Relaxed point defects in Hg2CdTe3 (Cmc21)

Each is one defect in a periodic cell, named by the atoms that it adds and removes. Nearby atoms may have rearranged, and its site needn't be the most stable one. Unless it was free, the lattice is the bulk crystal's, which may come from another functional.

One interstitial Cd atom (Cd17Hg32Te48, charge +2), relaxed in r2SCAN+rVV10:
97
Lattice="13.8068 -7.9729 0 -13.8068 -7.9729 0 0 -7.9729 -15.1401" pbc="T T T"
Hg -9.216 -18.589 -15.13
Hg -11.476 -14.604 -15.122
Cd -6.878 -14.561 -15.135
Cd 6.947 -14.581 -15.125
Cd -2.301 -19.995 -13.523
Te 2.254 -14.634 -12.352
Te -0.041 -18.655 -12.329
Te 4.621 -18.728 -12.335
Te -11.494 -14.671 -12.302
Te 6.861 -14.668 -12.312
Te 11.482 -14.692 -12.266
Te -6.874 -14.636 -12.318
Te -2.313 -14.619 -12.326
Te -4.646 -10.664 -12.319
Te 0.08 -10.666 -12.318
Te 4.597 -10.706 -12.309
Te -4.586 -18.666 -12.237
Cd -7.003 -17.259 -11.364
Cd 0.041 -21.349 -11.297
Cd 6.854 -17.317 -11.344
Hg -9.197 -13.412 -11.271
Hg 4.55 -13.361 -11.312
Hg -4.588 -13.303 -11.295
Cd -0.029 -13.313 -11.329
Hg -2.283 -9.672 -11.259
Hg 2.369 -9.319 -11.267
Hg -2.298 -17.174 -11.203
Hg 2.662 -17.132 -11.216
Hg 9.098 -13.424 -11.19
Te 6.912 -9.297 -8.555
Te 2.282 -17.273 -8.471
Te -9.173 -13.273 -8.479
Te -4.59 -13.282 -8.489
Te 0.014 -13.278 -8.521
Te 4.616 -13.301 -8.505
Te -6.894 -9.296 -8.533
Te -2.288 -9.264 -8.497
Te 2.309 -9.308 -8.471
Te 0.035 -5.334 -8.502
Te -2.294 -17.259 -8.43
Te 9.212 -13.278 -8.42
Cd -6.882 -14.629 -7.554
Hg -4.589 -10.612 -7.568
Cd -0.009 -10.633 -7.552
Hg 4.626 -10.636 -7.565
Cd -0.014 -18.646 -7.549
Hg -2.278 -14.568 -7.521
Hg 2.311 -14.589 -7.529
Cd 6.902 -14.635 -7.54
Hg -9.189 -10.596 -7.546
Hg 9.181 -10.592 -7.52
Hg -2.267 -6.601 -7.501
Hg 2.355 -6.646 -7.533
Te 2.294 -14.673 -4.711
Te -2.271 -14.644 -4.701
Te -9.165 -10.678 -4.724
Te -4.589 -10.671 -4.734
Te 0.022 -10.679 -4.73
Te 4.643 -10.692 -4.742
Te 9.215 -10.684 -4.709
Te -6.907 -6.705 -4.725
Te -2.279 -6.704 -4.692
Te 2.311 -6.675 -4.717
Te 6.915 -6.719 -4.734
Te 0.028 -2.711 -4.734
Hg -4.605 -13.337 -3.835
Cd 0.023 -13.317 -3.756
Hg 4.593 -13.346 -3.788
Hg -11.466 -9.371 -3.79
Cd -6.871 -9.353 -3.768
Hg -2.286 -9.374 -3.779
Hg 2.342 -9.353 -3.848
Cd 6.919 -9.367 -3.757
Hg 11.527 -9.344 -3.832
Hg -4.605 -5.388 -3.8
Cd 0.017 -5.355 -3.766
Hg 4.624 -5.368 -3.794
Te -4.567 -13.261 -0.961
Te 4.617 -13.281 -0.957
Te -11.489 -9.276 -0.96
Te 11.542 -9.333 -0.977
Te 2.408 -9.234 -1.006
Te -4.579 -5.3 -0.966
Te 4.664 -5.283 -0.963
Te 0.017 -13.25 -0.92
Te -6.907 -9.257 -0.938
Te -2.25 -9.318 -0.929
Te 6.945 -9.264 -0.942
Te 0.008 -5.302 -0.947
Cd 0.169 -10.542 -0.064
Hg 2.35 -6.575 -0.053
Hg -4.646 -10.569 -0.02
Hg 4.655 -10.624 -0.032
Hg 9.224 -10.621 -0.007
Hg 11.518 -6.732 -0.04
Hg -2.3 -6.642 -0.019
Cd 0.045 -2.647 0

Te in place of one Cd atom (Cd15Hg32Te49, charge +2), relaxed in r2SCAN+rVV10:
96
Lattice="13.8068 -7.9729 0 -13.8068 -7.9729 0 0 -7.9729 -15.1401" pbc="T T T"
Cd -0.021 -18.607 -15.072
Hg 9.184 -18.609 -15.134
Cd -6.917 -14.594 -15.098
Hg -2.329 -14.598 -15.13
Hg 2.294 -14.597 -15.13
Cd 6.867 -14.602 -15.099
Cd -0.012 -10.63 -15.135
Te -4.644 -18.64 -12.351
Te 4.584 -18.635 -12.348
Te -11.386 -14.723 -12.326
Te -2.305 -14.675 -12.302
Te 2.273 -14.658 -12.304
Te 6.888 -14.654 -12.285
Te 11.333 -14.728 -12.329
Te -6.917 -14.649 -12.286
Te -4.643 -10.655 -12.307
Te -0.019 -10.685 -12.312
Te 4.607 -10.657 -12.31
Te -0.032 -18.481 -12.228
Te -0.034 -21.336 -11.366
Hg -4.585 -13.31 -11.352
Hg 4.572 -13.312 -11.355
Cd -6.903 -17.303 -11.336
Cd 6.856 -17.317 -11.346
Cd -0.021 -13.343 -11.339
Hg -9.122 -13.241 -11.264
Hg -2.32 -9.465 -11.273
Hg 2.289 -9.461 -11.291
Hg -2.502 -17.268 -11.224
Hg 2.433 -17.252 -11.238
Hg 9.085 -13.237 -11.236
Te 2.294 -17.25 -8.457
Te -4.632 -13.284 -8.52
Te -0.025 -13.279 -8.522
Te 4.569 -13.274 -8.524
Te -9.2 -13.213 -8.473
Te 9.159 -13.215 -8.452
Te -6.907 -9.278 -8.526
Te -2.322 -9.335 -8.478
Te 2.283 -9.313 -8.491
Te 6.866 -9.288 -8.52
Te -2.341 -17.243 -8.446
Te -0.043 -5.376 -8.409
Cd -0.022 -18.579 -7.616
Cd -6.922 -14.616 -7.561
Cd 6.857 -14.601 -7.57
Hg -2.332 -14.551 -7.515
Hg 2.273 -14.562 -7.519
Hg -4.652 -10.648 -7.518
Cd -0.004 -10.644 -7.532
Hg 4.595 -10.639 -7.517
Hg -9.185 -10.544 -7.478
Hg 9.148 -10.544 -7.457
Hg -2.504 -6.734 -7.484
Hg 2.426 -6.69 -7.522
Te -0.016 -2.695 -4.785
Te -2.318 -14.644 -4.694
Te 2.276 -14.64 -4.699
Te -9.219 -10.671 -4.679
Te -4.637 -10.665 -4.698
Te -0.023 -10.668 -4.719
Te 4.59 -10.665 -4.698
Te 9.172 -10.671 -4.662
Te -6.927 -6.685 -4.746
Te -2.294 -6.672 -4.694
Te 2.264 -6.678 -4.718
Te 6.892 -6.687 -4.741
Cd -0.021 -13.313 -3.753
Hg 4.595 -13.336 -3.753
Hg -2.329 -9.35 -3.77
Hg 2.28 -9.351 -3.772
Hg -11.536 -9.339 -3.787
Cd -6.927 -9.319 -3.752
Hg 11.5 -9.346 -3.787
Hg -4.63 -5.385 -3.772
Hg 4.591 -5.384 -3.784
Cd -0.001 -5.308 -3.757
Hg -4.631 -13.332 -3.748
Cd 6.875 -9.32 -3.745
Te 4.588 -5.315 -0.951
Te -4.649 -13.265 -0.917
Te -0.021 -13.271 -0.912
Te 4.598 -13.27 -0.922
Te -11.526 -9.315 -0.946
Te -6.936 -9.268 -0.935
Te -2.283 -9.289 -0.933
Te 2.241 -9.285 -0.935
Te 6.892 -9.277 -0.928
Te 11.495 -9.322 -0.946
Te -4.627 -5.317 -0.942
Te -0.018 -5.308 -0.945
Hg -2.344 -14.625 -0.105
Hg 2.295 -14.622 -0.078
Hg -4.608 -10.575 -0.066
Hg 4.558 -10.583 -0.059
Hg 4.587 -2.664 0.001

Hg in place of one Te atom (Cd16Hg33Te47, charge +2), relaxed in r2SCAN+rVV10:
96
Lattice="13.8068 -7.9729 0 -13.8068 -7.9729 0 0 -7.9729 -15.1401" pbc="T T T"
Hg -4.56 -18.559 -15.13
Hg 2.278 -14.578 -15.115
Te 4.522 -18.559 -12.361
Te 4.661 -10.628 -12.368
Te -4.595 -18.629 -12.308
Te 0.034 -18.574 -12.334
Te -6.907 -14.708 -12.343
Te 11.522 -14.712 -12.347
Te -2.312 -14.646 -12.323
Te 2.298 -14.603 -12.297
Te 6.928 -14.621 -12.321
Te -4.65 -10.663 -12.316
Te -0.104 -10.614 -12.337
Hg -11.504 -14.575 -12.197
Cd 6.86 -17.277 -11.382
Hg -4.605 -13.324 -11.356
Cd -0.026 -13.292 -11.379
Hg 4.627 -13.301 -11.354
Hg 9.262 -13.321 -11.36
Cd -0.269 -21.114 -11.289
Cd -6.871 -17.334 -11.268
Hg -2.314 -17.291 -11.327
Hg 2.277 -17.211 -11.223
Hg -8.797 -13.044 -11.212
Hg 2.289 -9.819 -11.212
Hg -2.427 -9.35 -11.215
Te -0.01 -13.263 -8.553
Te -6.894 -9.276 -8.559
Te -2.29 -17.247 -8.513
Te -4.612 -13.272 -8.538
Te 4.593 -13.272 -8.528
Te 9.179 -13.253 -8.541
Te -9.221 -13.248 -8.485
Te 2.318 -9.272 -8.5
Te 6.9 -9.276 -8.485
Te -0.034 -5.296 -8.525
Te 2.302 -17.238 -8.442
Te -2.296 -9.279 -8.444
Cd -0.006 -18.578 -7.554
Cd -6.898 -14.588 -7.565
Hg -2.308 -14.579 -7.562
Cd 6.893 -14.601 -7.581
Hg -4.62 -10.625 -7.559
Cd 0.015 -10.633 -7.563
Hg 9.223 -10.599 -7.562
Hg 2.282 -14.552 -7.541
Hg -9.168 -10.561 -7.532
Hg 4.624 -10.642 -7.528
Hg -2.373 -6.603 -7.531
Hg 2.258 -6.594 -7.547
Te -6.897 -6.665 -4.76
Te 2.305 -6.662 -4.751
Te 6.91 -6.664 -4.752
Te -2.291 -14.63 -4.74
Te 2.286 -14.621 -4.708
Te -4.614 -10.659 -4.743
Te -0.013 -10.658 -4.746
Te 9.189 -10.659 -4.746
Te -9.206 -10.643 -4.718
Te 4.609 -10.65 -4.715
Te -2.292 -6.656 -4.723
Te -0.005 -2.686 -4.739
Hg -4.593 -13.319 -3.799
Cd -0.014 -13.293 -3.76
Hg 4.618 -13.322 -3.799
Hg -11.52 -9.318 -3.796
Cd -6.898 -9.316 -3.814
Hg -2.321 -9.325 -3.809
Hg 2.289 -9.336 -3.828
Cd 6.91 -9.311 -3.796
Hg 11.484 -9.326 -3.841
Hg -4.598 -5.341 -3.791
Cd 0.01 -5.334 -3.788
Hg 4.62 -5.337 -3.807
Te -4.637 -13.239 -0.969
Te -6.863 -9.276 -0.987
Te -2.286 -9.273 -0.979
Te 6.934 -9.266 -0.973
Te 11.501 -9.305 -1
Te 2.284 -9.242 -0.994
Te -4.607 -5.295 -0.965
Te -0.009 -5.295 -0.967
Te 4.588 -5.329 -0.976
Te -0.084 -13.247 -0.909
Te 4.651 -13.215 -0.935
Te -11.491 -9.343 -0.928
Hg 2.295 -14.583 -0.526
Hg -9.12 -10.653 -0.083
Hg 4.596 -10.506 -0.072
Cd 0.015 -10.564 -0.02
Hg 9.221 -10.619 -0.003
Hg 11.387 -6.682 -0.046
Cd -6.883 -6.641 -0.034
Hg -2.314 -6.622 -0.011
Cd 6.893 -6.617 -0.001
Cd -0.03 -2.65 -0.027

Te in place of one Hg atom (Cd16Hg31Te49, charge +2), relaxed in r2SCAN+rVV10:
96
Lattice="13.8068 -7.9729 0 -13.8068 -7.9729 0 0 -7.9729 -15.1401" pbc="T T T"
Te 2.305 -22.538 -15.131
Hg -4.543 -18.575 -15.095
Cd 0.022 -18.533 -15.124
Hg 4.624 -18.422 -15.081
Cd -6.865 -14.663 -15.099
Hg 2.264 -14.606 -15.098
Hg -4.569 -10.666 -15.109
Cd -0.021 -10.588 -15.122
Hg 11.225 -14.763 -14.994
Hg 4.816 -10.71 -15.019
Te 6.918 -14.658 -12.353
Te -4.587 -18.641 -12.287
Te 0.009 -18.609 -12.315
Te 4.59 -18.59 -12.282
Te -6.848 -14.682 -12.295
Te -2.29 -14.657 -12.314
Te 2.308 -14.633 -12.285
Te -4.613 -10.668 -12.295
Te -0.071 -10.677 -12.31
Te -11.432 -14.699 -12.199
Te 11.493 -14.656 -12.233
Te 4.645 -10.688 -12.238
Cd 0.001 -21.253 -11.398
Cd -6.863 -17.32 -11.296
Hg -2.306 -17.293 -11.317
Hg 2.282 -17.272 -11.29
Cd 6.917 -17.286 -11.346
Hg 4.644 -13.383 -11.316
Hg -4.549 -13.315 -11.318
Cd -0.008 -13.336 -11.342
Hg 9.165 -13.317 -11.312
Hg -9.002 -13.222 -11.3
Hg 2.26 -9.558 -11.304
Hg -2.358 -9.342 -11.259
Te -0.005 -5.304 -8.571
Te -2.288 -17.277 -8.502
Te 2.298 -17.286 -8.48
Te -9.218 -13.28 -8.505
Te -4.606 -13.285 -8.505
Te -0.012 -13.272 -8.527
Te 4.621 -13.295 -8.495
Te 9.196 -13.281 -8.5
Te -6.887 -9.291 -8.53
Te -2.285 -9.302 -8.462
Te 2.312 -9.276 -8.509
Te 6.914 -9.287 -8.493
Cd -6.912 -14.599 -7.569
Hg -2.308 -14.617 -7.568
Hg 2.29 -14.605 -7.616
Hg -9.178 -10.609 -7.563
Hg -4.601 -10.628 -7.55
Cd 0.031 -10.627 -7.556
Hg 4.61 -10.627 -7.575
Hg 9.215 -10.624 -7.555
Hg -2.3 -6.622 -7.571
Cd -0.004 -18.62 -7.547
Cd 6.916 -14.625 -7.543
Hg 2.265 -6.607 -7.544
Te -2.285 -14.629 -4.736
Te 2.287 -14.624 -4.75
Te -9.193 -10.679 -4.728
Te -4.602 -10.668 -4.728
Te -0.008 -10.654 -4.733
Te 9.196 -10.665 -4.731
Te 4.618 -10.637 -4.736
Te -6.856 -6.699 -4.723
Te -2.28 -6.671 -4.742
Te 2.3 -6.667 -4.733
Te 6.909 -6.691 -4.747
Te -0.015 -2.707 -4.719
Hg 4.635 -13.323 -3.948
Hg -11.507 -9.323 -3.917
Hg -4.602 -13.333 -3.81
Cd 0.005 -13.298 -3.788
Cd -6.902 -9.356 -3.798
Hg -2.318 -9.323 -3.782
Hg 2.301 -9.338 -3.82
Cd 6.918 -9.333 -3.761
Hg 11.483 -9.311 -3.839
Cd 0.003 -5.361 -3.753
Hg 4.623 -5.373 -3.789
Hg -4.557 -5.34 -3.776
Te -4.631 -13.243 -0.977
Te 4.732 -13.187 -1.009
Te -11.421 -9.38 -0.968
Te -6.847 -9.301 -0.974
Te -2.276 -9.274 -0.959
Te 2.306 -9.275 -0.982
Te 11.498 -9.321 -0.992
Te -4.619 -5.326 -0.955
Te 4.563 -5.31 -0.961
Te -0.217 -13.258 -0.934
Te 6.959 -9.279 -0.949
Te 0.005 -5.268 -0.941
Hg -2.305 -6.616 -0.002
Cd 6.885 -6.608 -0.041

One Cd vacancy (Cd15Hg32Te48, charge -2), relaxed in r2SCAN+rVV10:
95
Lattice="13.8068 -7.9729 0 -13.8068 -7.9729 0 0 -7.9729 -15.1401" pbc="T T T"
Hg -4.59 -18.614 -15.068
Hg 4.59 -18.612 -15.07
Cd -6.921 -14.612 -15.138
Hg -2.3 -14.626 -15.122
Hg 2.296 -14.627 -15.119
Hg -4.584 -10.611 -15.122
Cd 0.001 -10.613 -15.095
Hg 4.58 -10.608 -15.124
Cd 0 -18.639 -15
Hg -11.524 -14.613 -14.921
Hg 11.512 -14.627 -14.922
Te -4.578 -18.637 -12.257
Te 4.578 -18.634 -12.259
Te -2.293 -14.66 -12.289
Te 2.293 -14.662 -12.289
Te -6.937 -14.621 -12.309
Te 6.937 -14.623 -12.309
Te -4.57 -10.622 -12.29
Te 0 -10.608 -12.283
Te 4.567 -10.624 -12.292
Te 0 -18.991 -12.223
Te -11.831 -14.438 -12.175
Te 11.832 -14.445 -12.179
Hg -2.112 -17.374 -11.468
Hg 2.113 -17.377 -11.461
Cd -6.895 -17.297 -11.374
Cd 6.893 -17.296 -11.37
Hg -9.367 -13.417 -11.433
Hg 9.369 -13.422 -11.434
Hg -4.605 -13.303 -11.351
Cd 0.002 -13.271 -11.375
Hg 4.604 -13.304 -11.351
Hg -2.314 -9.118 -11.423
Hg 2.313 -9.113 -11.429
Te 0.001 -5.277 -8.884
Te -2.262 -17.286 -8.574
Te 2.263 -17.286 -8.572
Te -9.239 -13.318 -8.552
Te 9.243 -13.32 -8.552
Te -4.604 -13.269 -8.511
Te 0.001 -13.27 -8.539
Te 4.606 -13.27 -8.512
Te -6.911 -9.291 -8.53
Te 6.912 -9.291 -8.532
Te -2.287 -9.233 -8.545
Te 2.29 -9.227 -8.549
Cd -0.001 -18.731 -7.61
Cd -6.928 -14.598 -7.589
Hg -2.297 -14.65 -7.59
Hg 2.297 -14.648 -7.59
Cd 6.93 -14.597 -7.588
Hg -9.248 -10.657 -7.636
Hg 9.249 -10.658 -7.641
Hg -4.56 -10.579 -7.584
Cd 0.004 -10.589 -7.621
Hg 4.558 -10.578 -7.588
Hg -2.109 -6.518 -7.598
Hg 2.112 -6.513 -7.594
Te 0.001 -10.653 -4.775
Te -9.208 -10.644 -4.769
Te 9.208 -10.643 -4.772
Te -2.287 -6.662 -4.756
Te 2.286 -6.661 -4.753
Te 0 -2.693 -4.768
Te -2.289 -14.632 -4.749
Te 2.29 -14.632 -4.748
Te -4.598 -10.646 -4.732
Te 4.597 -10.646 -4.734
Te -6.905 -6.662 -4.746
Te 6.904 -6.662 -4.747
Hg -4.59 -13.311 -3.75
Hg -11.511 -9.322 -3.77
Cd -6.909 -9.323 -3.781
Hg -2.283 -9.315 -3.755
Hg 2.285 -9.316 -3.755
Cd 6.91 -9.323 -3.784
Hg 11.511 -9.322 -3.774
Hg -4.587 -5.325 -3.786
Cd -0.001 -5.333 -3.766
Hg 4.588 -5.325 -3.783
Cd 0.002 -13.293 -3.748
Hg 4.591 -13.308 -3.747
Te -6.894 -9.303 -0.952
Te 6.893 -9.302 -0.954
Te -4.566 -13.302 -0.922
Te -0.004 -13.296 -0.948
Te 4.563 -13.301 -0.92
Te -11.522 -9.259 -0.938
Te -2.274 -9.32 -0.924
Te 2.273 -9.32 -0.924
Te 11.52 -9.266 -0.94
Te -4.605 -5.311 -0.947
Te -0.001 -5.295 -0.943
Te 4.601 -5.31 -0.945
Cd 6.917 -6.638 0.001
